Relaxed structures: amorphous Si55Ca28Zr17 oxide

A learned potential made each cell by melting and quenching, and DFT then relaxed it at 0 K.

A cell of the glass, with its volume free (Ca10O62Si20Zr6), relaxed in r2SCAN+rVV10:
98
Lattice="10.9846 0 0 0 10.9846 0 0 0 10.9846" pbc="T T T"
Si 4.641 2.475 0.347
Ca 7.921 4.381 0.302
O 6.598 6.168 0.593
O 6.221 2.627 0.744
O 1.571 3.493 0.823
Si 7.305 1.384 0.967
Zr 0.943 1.481 1.047
Si 1.542 7.614 0.959
Si 10.099 9.723 1.008
O 3.568 5.321 1.266
O 0.472 8.84 1.294
Ca 4.437 10.042 1.313
O 10.419 0.277 1.388
O 8.621 2.272 1.365
O 0.836 6.25 1.448
O 3.045 8.007 1.548
Zr 4.8 6.866 1.576
O 3.865 2.785 1.733
Si 2.766 4.026 1.8
O 6.655 0.342 1.946
O 8.799 9.225 1.866
O 2.252 0.429 1.979
O 9.235 4.606 2.187
O 6.02 8.584 2.182
Si 9.384 3.079 2.593
Si 7.51 8.829 2.742
O 10.936 2.585 2.807
Ca 10.436 6.381 3.186
O 5.519 6.009 3.315
O 7.987 7.313 3.263
O 2.344 4.131 3.361
O 4.211 10.834 3.479
Si 2.635 0.142 3.572
O 8.592 2.538 3.913
Ca 5.948 1.095 4.032
O 1.816 9.819 4.01
Si 6.867 6.47 4.111
O 1.293 7.196 4.136
O 7.359 9.784 4.091
O 2.124 1.433 4.42
Zr 1.032 3.077 4.63
O 5.767 3.294 4.602
O 7.662 5.199 4.73
Ca 4.027 4.84 4.791
Si 1.992 8.42 4.829
O 10.776 4.838 4.96
O 3.56 8.207 5.213
O 9.816 9.689 5.237
O 6.361 7.401 5.313
Si 8.259 10.07 5.444
Si 8.89 2.128 5.455
O 8.148 0.699 5.581
Si 6.797 4.059 5.557
O 10.413 2.315 5.937
O 9.95 7.247 5.868
Zr 5.249 9.029 5.931
O 5.092 0.143 6.091
O 2.283 3.913 6.053
O 7.919 3.126 6.323
Si 10.546 5.781 6.253
Si 10.558 8.723 6.342
O 1.191 8.778 6.266
O 5.983 4.959 6.644
O 7.508 9.357 6.662
O 0.973 5.984 7.077
O 4.848 2.632 7.213
O 9.442 5.183 7.304
Si 4.945 1.046 7.42
Si 1.901 4.672 7.433
Ca 7.324 6.894 7.352
O 5.111 8.41 7.67
O 10.135 9.08 7.827
Zr 9.863 3.417 8.228
O 3.241 5.214 8.162
O 3.618 0.648 8.278
O 6.335 0.771 8.279
O 8.911 1.59 8.401
O 0.912 3.755 8.357
Zr 5.104 4.207 8.444
Ca 8.264 9.827 8.893
Si 7.421 1.726 9.028
Ca 3.58 7.621 9.047
O 6.99 3.28 9.149
O 5.833 6.002 9.08
Ca 0.726 9.349 9.391
O 7.607 7.785 9.507
Si 3.117 0.33 9.779
O 9.75 4.091 10.005
O 3.017 9.738 9.975
O 4.282 3.435 10.118
O 1.641 0.938 10.177
Si 6.386 7.052 10.209
O 1.599 7.388 10.292
O 7.57 0.852 10.434
O 9.82 9.653 10.435
Ca 0.744 5.142 10.489
O 5.08 7.911 10.713
O 4.272 0.931 10.855

A cell of the glass, with its volume free (Ca10O62Si20Zr6), relaxed in r2SCAN+rVV10:
98
Lattice="10.9247 0 0 0 10.9247 0 0 0 10.9247" pbc="T T T"
Si 4.05 6.111 0.318
Ca 3.864 9.277 0.262
O 0.037 4.173 0.44
O 5.248 5.049 0.427
Si 7.944 7.337 0.385
O 1.994 2.411 0.472
O 8.158 2.638 0.584
O 1.903 10.005 0.956
O 5.967 9.995 1.032
O 10.359 10.833 1.059
Ca 8.15 0.132 1.203
O 9.212 6.665 1.169
Si 10.824 7.106 1.22
O 6.783 7.491 1.509
O 3.512 6.87 1.693
Si 0.552 9.989 1.804
Si 2.521 2.697 2.045
Si 0.11 4.373 2.045
O 0.018 8.44 2.148
Si 8.2 3.075 2.16
O 7.076 4.231 2.238
O 0.419 5.947 2.222
Si 6.342 8.956 2.175
O 3.975 3.302 2.347
O 9.593 3.828 2.641
O 1.348 3.619 2.701
O 2.394 1.317 2.893
O 7.768 9.28 2.921
O 7.744 1.748 3.003
O 4.988 8.551 3.056
Si 4.188 7.082 3.171
O 5.325 5.997 3.36
Ca 8.231 6.004 3.434
O 0.716 10.394 3.407
Zr 5.264 4.04 3.809
O 5.977 10.785 3.993
Si 1.433 0.791 4.076
Si 6.848 1.172 4.349
O 3.188 7.291 4.432
Ca 0.32 8.306 4.496
O 10.168 6.255 4.66
O 0.439 1.707 4.902
O 5.902 2.358 4.881
O 7.014 4.794 5.039
Zr 7.689 9.415 4.98
O 7.397 7.36 5.131
Ca 4.277 9.578 5.079
O 2.404 0.056 5.206
O 7.995 0.582 5.312
O 4.092 4.477 5.305
O 9.55 9.349 5.407
O 1.448 5.122 5.881
Si 0.041 5.943 6.007
Si 6.854 6.081 5.985
Ca 10.019 0.422 6.26
Zr 3.303 6.025 6.343
O 6.111 9.586 6.429
O 5.384 6.405 6.562
Si 2.435 0.763 6.745
O 0.44 7.415 6.653
O 2.934 2.263 6.751
Ca 0.66 3.063 6.886
O 10.108 4.971 7.045
O 3.521 8.125 7.005
Ca 5.062 2.909 7.174
O 3.626 10.719 7.303
O 9.328 2.183 7.406
O 7.675 5.928 7.429
O 1.053 0.586 7.534
Si 6.31 10.223 7.906
O 6.579 0.854 8.057
O 3.842 4.717 8.103
Si 3.541 9.291 8.093
Si 9.049 5.466 8.215
O 1.96 6.264 8.365
O 7.571 9.233 8.413
Ca 5.934 7.235 8.609
Zr 0.566 7.728 8.738
O 5.052 9.492 8.823
O 9.748 6.755 8.868
O 10.268 9.471 8.884
Zr 8.4 2.136 9.016
O 1.488 3.743 9.107
Si 2.592 4.968 9.095
O 2.314 9.226 9.136
O 6.466 3.2 9.262
O 8.77 4.284 9.287
Si 8.767 9.644 9.443
Ca 0.779 0.051 9.932
O 8.533 0.247 9.876
O 10.649 2.032 9.866
O 7.353 6.351 10.198
O 4.404 7.304 10.231
Si 0.776 3.071 10.445
Zr 6.963 4.334 10.729
O 2.807 5.22 10.677
O 0.61 7.366 10.755
O 8.468 8.78 10.802

A cell of the glass, with its volume free (Ca10O64Si20Zr7), relaxed in r2SCAN+rVV10:
101
Lattice="11.2491 0 0 0 11.2491 0 0 0 11.2491" pbc="T T T"
Ca 5.123 1.768 0.017
O 10.186 2.728 0.2
O 7.959 4.247 0.302
Ca 2.291 11.103 0.253
O 3.838 9.313 0.506
O 0.007 10.514 0.457
O 1.368 6.498 0.571
O 6.883 6.529 0.649
O 8.667 0.324 1.109
O 2.465 3.862 1.113
O 1.119 1.655 1.174
O 5.357 3.785 1.16
O 10.292 5.655 1.317
Si 7.298 10.779 1.302
Zr 10.399 1.106 1.622
O 6.145 0.587 1.653
O 3.62 1.424 1.735
Zr 3.059 5.815 1.718
Si 0.252 6.626 1.793
Si 0.257 9.669 1.836
Si 2.357 2.432 1.878
O 10.944 8.158 1.904
Zr 8.293 5.685 2.013
Si 3.473 9.106 2.074
O 1.868 9.555 2.092
O 7.381 9.457 2.198
O 3.725 7.572 2.517
Si 5.445 4.057 2.777
O 1.198 6.113 3.01
O 10.908 10.689 2.957
O 6.707 5.006 3.094
O 4.201 10.126 3.077
O 9.928 2.227 3.173
O 4.136 4.957 3.22
O 8.59 7.311 3.171
Zr 4.965 0.691 3.377
O 2.089 2.667 3.425
Si 7.671 8.591 3.534
O 5.391 2.749 3.715
O 9.245 4.8 3.745
Si 9.873 3.427 4.25
O 6.393 8.197 4.348
O 6.655 0.256 4.38
Ca 4.85 6.739 4.543
O 8.583 9.597 4.517
O 0.149 3.755 4.725
Si 1.512 2.903 4.902
O 3.797 0.997 5.061
Ca 10.897 10.116 5.181
Si 7.663 10.715 5.304
Ca 1.216 5.882 5.429
O 1.204 1.385 5.49
O 2.919 7.38 5.467
O 9.095 2.979 5.609
Ca 9.042 6.355 5.594
O 2.485 3.831 5.753
O 8.887 0.398 5.868
Ca 4.597 3.219 5.915
O 10.915 7.802 5.94
Si 2.543 0.53 5.96
O 2.105 10.226 5.976
O 5.242 5.293 6.559
O 6.886 10.106 6.579
Si 8.923 1.815 6.685
O 10.512 5.194 6.969
O 8.021 7.652 6.989
O 5.384 7.908 7.028
Zr 3.09 8.556 6.977
Si 6.854 8.643 7.288
O 2.968 1.11 7.435
O 7.445 2.15 7.361
Si 11.04 8.143 7.525
O 10.588 9.739 7.605
Si 5.089 6.363 7.738
O 10.121 1.52 7.753
O 1.369 8.156 7.965
O 3.591 6.787 8.189
O 3.638 9.989 8.435
Si 10.688 5.487 8.525
O 10.39 7.145 8.655
Si 2.964 0.169 8.769
Si 7.014 2.158 8.936
O 6.709 9.149 8.877
Zr 10.627 11.223 8.893
O 5.964 6.174 9.102
O 0.9 5.215 9.177
O 1.363 11.198 9.239
O 6.466 0.646 9.292
O 5.966 3.232 9.529
O 8.833 10.701 9.513
O 9.72 4.625 9.6
Si 7.26 10.49 9.612
O 8.385 2.329 9.752
Ca 2.142 6.939 9.773
O 3.569 0.936 10.029
Si 9.051 3.519 10.606
Ca 5.53 8.156 10.833
Zr 5.992 5.077 10.853
Ca 0.593 4.236 11.141
O 6.817 10.104 11.124
O 4.155 6.074 11.247

A cell of the glass, with its volume free (Ca11O63Si20Zr6), relaxed in r2SCAN+rVV10:
100
Lattice="11.08 0 0 0 11.08 0 0 0 11.08" pbc="T T T"
O 1.772 1.323 0.02
O 10.427 10.244 0.032
O 9.393 7.396 0.103
Zr 0.215 8.412 0.061
Ca 4.026 0.188 0.212
Si 9.242 0.148 0.44
O 4.557 2.403 0.554
O 5.779 9.19 0.792
O 5.611 4.745 1.102
O 2.007 8.836 1.085
Ca 3.161 6.773 1.171
O 8.122 10.418 1.303
O 9.86 1.314 1.546
O 9.701 5.149 1.456
Si 4.527 3.588 1.618
Si 9.579 6.779 1.575
O 7.387 2.432 1.826
Zr 1.08 1.286 1.854
O 0.641 3.395 1.95
O 3.145 4.426 1.927
Si 6.705 9.95 1.899
O 2.84 0.051 2.114
O 10.885 7.552 2.096
O 5.744 0.096 2.302
Si 1.938 9.806 2.447
Si 10.542 4.297 2.535
O 0.478 10.554 2.536
Si 8.753 2.027 2.555
O 8.29 6.912 2.608
O 4.679 6.987 2.888
O 5.136 3.301 3.089
Ca 6.407 5.439 3.21
O 7.04 9.102 3.24
O 9.464 3.318 3.303
Zr 6.12 1.587 3.607
O 1.853 2.103 3.622
Zr 2.078 4.297 3.659
O 0.218 5.186 3.662
O 8.282 1.126 3.787
Si 8.168 8.063 3.797
O 2.323 9.042 3.792
O 9.549 8.681 4.24
O 2.59 6.174 4.26
Ca 0.577 7.592 4.299
Si 4.174 6.703 4.411
O 4.23 1.239 4.481
Si 2.809 1.809 4.908
O 5.053 5.439 4.916
O 7.466 7.259 5.036
Ca 4.15 10.093 5.018
O 6.397 0.207 5.254
Ca 9.023 10.628 5.271
O 6.703 2.781 5.438
O 2.864 3.367 5.409
O 4.366 7.921 5.479
O 10.683 1.07 5.624
Ca 9.364 2.853 5.83
O 2.217 0.655 5.904
Si 6.674 1.391 6.335
O 10.424 4.702 6.426
Ca 4.846 3.956 6.493
Si 0.715 0.493 6.615
Si 7.703 7.722 6.621
O 0.185 7.316 6.77
O 8.242 9.21 6.804
O 0.409 9.967 6.848
O 8.093 1.193 7.054
O 8.785 6.625 7.235
Si 10.32 6.032 7.257
O 5.389 1.61 7.355
O 4.798 10.122 7.372
O 6.416 7.413 7.515
O 2.477 8.456 7.459
Zr 4.446 8.019 7.592
Si 0.901 8.582 7.619
O 4.278 5.888 7.696
O 0.739 1.33 8.001
Si 4.821 0.362 8.331
O 3.347 3.557 8.54
O 1.923 5.825 8.707
Ca 7.986 10.573 8.666
Si 3.378 5.153 8.788
O 10.443 5.805 8.911
O 3.405 0.754 8.995
O 0.399 8.546 9.146
Zr 1.926 2.204 9.317
Ca 8.163 6.572 9.461
O 5.871 0.301 9.574
O 6.651 4.484 9.73
O 4.625 8.415 9.657
Si 0.741 5.415 9.76
O 7.397 8.759 9.752
O 0.853 3.826 9.966
O 8.578 0.959 10.33
O 4.064 5.457 10.285
Si 6.025 8.4 10.452
Ca 6.752 2.269 10.6
Si 5.668 5.32 10.653
O 6.268 6.807 10.895
O 1.01 6.386 11.027

A cell of the glass, with its volume free (Ca10O62Si20Zr6), relaxed in r2SCAN+rVV10:
98
Lattice="11.1361 0 0 0 11.1361 0 0 0 11.1361" pbc="T T T"
O 4.528 3.197 0.072
Si 8.019 4.745 0.168
Ca 2.571 2.113 0.382
O 8.395 6.309 0.396
Ca 9.298 1.581 0.457
O 2.094 7.42 0.699
O 4.599 8.094 0.915
Si 9.729 7.095 0.999
O 3.839 0.612 1.256
Ca 5.856 1.783 1.324
Zr 0.124 4.189 1.325
O 9.066 8.479 1.428
O 7.547 4.051 1.565
Si 3.246 7.812 1.765
O 10.627 6.086 1.877
Ca 6.798 8.428 2.064
O 9.867 3.192 2.302
O 1.639 3.29 2.307
O 7.878 1.607 2.417
O 3.053 9.387 2.48
O 5.699 10.339 2.513
Si 4.172 10.779 2.465
Si 8.285 3.158 2.733
O 3.704 6.745 2.845
O 1.077 8.178 3.272
O 0.748 10.829 3.273
O 5.339 2.547 3.4
Si 1.707 9.638 3.618
O 3.634 0.296 3.841
O 6.681 6.714 3.768
Si 1.42 3.407 3.937
O 0.565 4.809 4.148
O 8.03 3.576 4.235
O 9.482 6.885 4.334
O 2.904 3.47 4.549
Zr 0.453 6.8 4.506
Ca 7.019 1.332 4.578
Si 4.512 3.128 4.606
O 0.475 2.401 4.714
Zr 4.427 6.477 4.728
Si 7.931 7.167 4.694
O 7.563 8.831 4.821
O 4.985 4.567 5.236
O 2.477 6.608 5.187
O 2.224 9.739 5.187
Ca 0.108 0.369 5.271
O 4.903 8.375 5.317
Ca 9.868 3.715 5.402
O 9.092 1.487 5.643
Si 6.235 9.22 5.739
O 5.833 10.777 5.667
Zr 3.746 0.121 5.787
O 4.552 2.077 5.898
O 7.807 6.599 6.241
O 0.3 7.619 6.368
O 2.047 1 6.727
Ca 2.649 8.131 6.955
O 4.223 6.368 7.118
Si 9.144 1.451 7.239
Ca 3.75 3.978 7.213
O 6.664 8.768 7.261
O 9.993 0.08 7.52
Si 7.483 7.4 7.61
O 3.743 10.125 7.599
O 9.987 2.725 7.818
O 7.674 1.465 7.865
Si 1.935 1.501 8.247
Zr 10.813 7.404 8.199
O 10.655 5.398 8.268
O 1.765 3.12 8.385
Si 4.942 6.41 8.548
O 6.551 6.414 8.477
O 8.798 7.791 8.454
O 5.648 2.868 8.777
O 0.05 9.343 8.796
O 5.712 0.233 8.861
Si 10.708 10.844 8.963
Si 4.188 10.882 8.957
O 0.772 0.791 9.108
O 3.27 1.108 9.134
Si 6.617 1.553 9.081
O 1.566 7.183 9.124
O 4.419 5.017 9.249
Zr 11.032 3.765 9.257
O 4.484 7.65 9.449
Si 5.329 3.892 10.037
O 9.683 11.062 10.169
O 4.043 9.963 10.268
O 6.702 4.65 10.403
Ca 8.657 9.1 10.358
O 7.228 1.664 10.552
Si 1.172 6.807 10.644
Si 5.005 8.689 10.585
O 9.369 4.028 10.726
O 1.016 5.181 10.768
O 10.729 7.391 10.787
O 6.556 8.938 10.764
O 0.341 2.707 11.052
